Relaxed structures: F-43m ZnS(100) on R-3m B6O(01-12)

2 cells of ZnS(100) on 1 of B6O(01-12), with [001] along [01-1-1]; the film is strained by +0.0% and −4.5% in the plane and +2.8% along its normal. The learned potential PET-MAD placed the film on the substrate, for up to three pairs of terminations. DFT then relaxed up to 6 Å on each side of the interface, with the rest of the substrate held and the rest of the film rigid, and the same atoms of each slab alone.

The strained slab of F-43m ZnS(100) alone (14 S and 14 Zn atoms), relaxed in r2SCAN+rVV10:
28
Lattice="5.1304 0 0 0 5.3727 0 0 0 30.24" pbc="T T F"
Zn 0.064 0.396 6.564
S 3.735 1.903 6.793
S 1.529 4.265 6.79
Zn 2.633 0.395 8.23
Zn 0.071 3.08 8.202
S 1.336 1.732 9.607
S 3.934 4.431 9.606
Zn 0.069 0.395 10.994
Zn 2.635 3.082 10.972
S 3.916 1.737 12.36
S 1.351 4.424 12.36
Zn 2.633 0.394 13.74
Zn 0.068 3.081 13.74
S 1.351 1.737 15.12
S 3.916 4.424 15.12
Zn 0.068 0.394 16.499
Zn 2.633 3.081 16.499
S 3.916 1.737 17.879
S 1.351 4.424 17.879
Zn 2.632 0.395 19.238
Zn 0.067 3.082 19.258
S 1.365 1.731 20.632
S 3.897 4.43 20.633
Zn 0.062 0.398 22.006
Zn 2.628 3.083 22.034
S 4.093 1.904 23.447
S 1.17 4.266 23.444
Zn 2.631 0.399 23.676

The interface (60 B, 10 O, 14 S and 14 Zn atoms), relaxed in r2SCAN+rVV10:
98
Lattice="5.1304 0 0 0 5.3727 0 0 0 51.2" pbc="T T F"
B 0.871 2.69 6.824
B 2.248 1.88 7.086
B 2.247 3.498 7.091
O 0.12 0.002 7.397
B 0.741 1.202 7.75
B 0.742 4.173 7.75
B 3.31 2.689 8.186
B 4.955 2.688 8.217
B 2.32 1.252 8.686
B 2.316 4.124 8.69
O 2.938 0 9.141
B 0.782 1.81 9.452
B 0.781 3.564 9.454
B 2.293 2.687 9.702
B 3.664 0 10.434
B 0.052 0.896 10.664
B 0.05 4.478 10.665
O 2.999 2.687 11.017
B 3.636 1.412 11.457
B 3.636 3.961 11.457
B 0.977 0 11.894
B 2.665 0 11.927
B 0.006 1.412 12.365
B 0.006 3.961 12.365
O 0.632 2.686 12.814
B 3.597 0.89 13.155
B 3.597 4.483 13.155
B 5.115 0 13.405
B 1.341 2.686 14.123
B 2.858 1.796 14.373
B 2.858 3.576 14.373
O 0.693 0 14.714
B 1.319 1.275 15.163
B 1.319 4.098 15.163
B 0.348 2.686 15.633
B 3.791 2.686 15.601
B 2.819 1.275 16.071
B 2.819 4.098 16.071
O 3.445 0 16.52
B 1.28 1.796 16.861
B 1.28 3.576 16.861
B 2.797 2.686 17.111
B 4.154 0 17.829
B 0.541 0.89 18.079
B 0.541 4.483 18.079
O 3.507 2.686 18.42
B 4.132 1.412 18.869
B 4.132 3.961 18.869
B 1.473 0 19.307
B 3.161 0 19.339
B 0.502 1.412 19.777
B 0.502 3.961 19.777
O 1.128 2.687 20.225
B 4.093 0.891 20.567
B 4.095 4.483 20.571
B 0.481 0.002 20.815
B 1.835 2.689 21.53
B 3.359 1.813 21.775
B 3.363 3.559 21.782
O 1.204 0.004 22.113
B 1.825 1.282 22.548
B 1.819 4.095 22.55
B 4.277 2.68 23.041
B 0.832 2.696 23.071
B 3.362 1.234 23.47
B 3.356 4.141 23.483
O 3.914 0.001 23.831
B 1.798 1.728 24.223
B 1.823 3.68 24.237
B 3.297 2.687 24.607
S 1.217 5.313 25.255
Zn 4.52 3.46 26.237
Zn 2.749 1.317 26.459
S 1.148 2.576 27.62
S 3.851 5.169 27.73
Zn 2.424 3.913 29.04
Zn 5.11 1.204 29.075
S 3.748 2.545 30.406
S 1.203 5.23 30.466
Zn 2.478 1.2 31.814
Zn 5.043 3.887 31.814
S 1.196 2.543 33.194
S 3.761 5.23 33.194
Zn 5.043 1.2 34.574
Zn 2.478 3.887 34.574
S 3.761 2.543 35.954
S 1.196 5.23 35.954
Zn 2.478 1.2 37.333
Zn 5.043 3.887 37.333
S 1.195 2.543 38.698
S 3.76 5.229 38.723
Zn 5.052 1.222 40.089
Zn 2.462 3.868 40.09
S 3.761 2.546 41.495
S 1.193 5.232 41.461
Zn 2.779 0.902 42.786
Zn 4.739 4.195 42.791
S 3.752 5.231 44.413

The strained slab of F-43m ZnS(100) alone (14 S and 14 Zn atoms), relaxed in r2SCAN+rVV10:
28
Lattice="5.1304 0 0 0 5.3727 0 0 0 33.6" pbc="T T F"
S 1.195 5.25 6.943
Zn 2.177 0.899 8.581
Zn 0.227 4.212 8.58
S 1.2 2.557 9.878
S 3.766 5.242 9.919
Zn 5.036 1.236 11.287
Zn 2.494 3.878 11.288
S 3.765 2.556 12.674
S 1.199 5.243 12.652
Zn 2.482 1.213 14.039
Zn 5.047 3.9 14.039
S 1.199 2.557 15.419
S 3.765 5.243 15.419
Zn 5.047 1.213 16.799
Zn 2.482 3.9 16.799
S 3.765 2.557 18.179
S 1.199 5.243 18.179
Zn 2.482 1.213 19.559
Zn 5.047 3.9 19.559
S 1.199 2.556 20.924
S 3.764 5.242 20.948
Zn 5.055 1.235 22.314
Zn 2.466 3.881 22.315
S 3.765 2.56 23.72
S 1.197 5.245 23.686
Zn 2.783 0.915 25.012
Zn 4.743 4.208 25.016
S 3.756 5.244 26.638
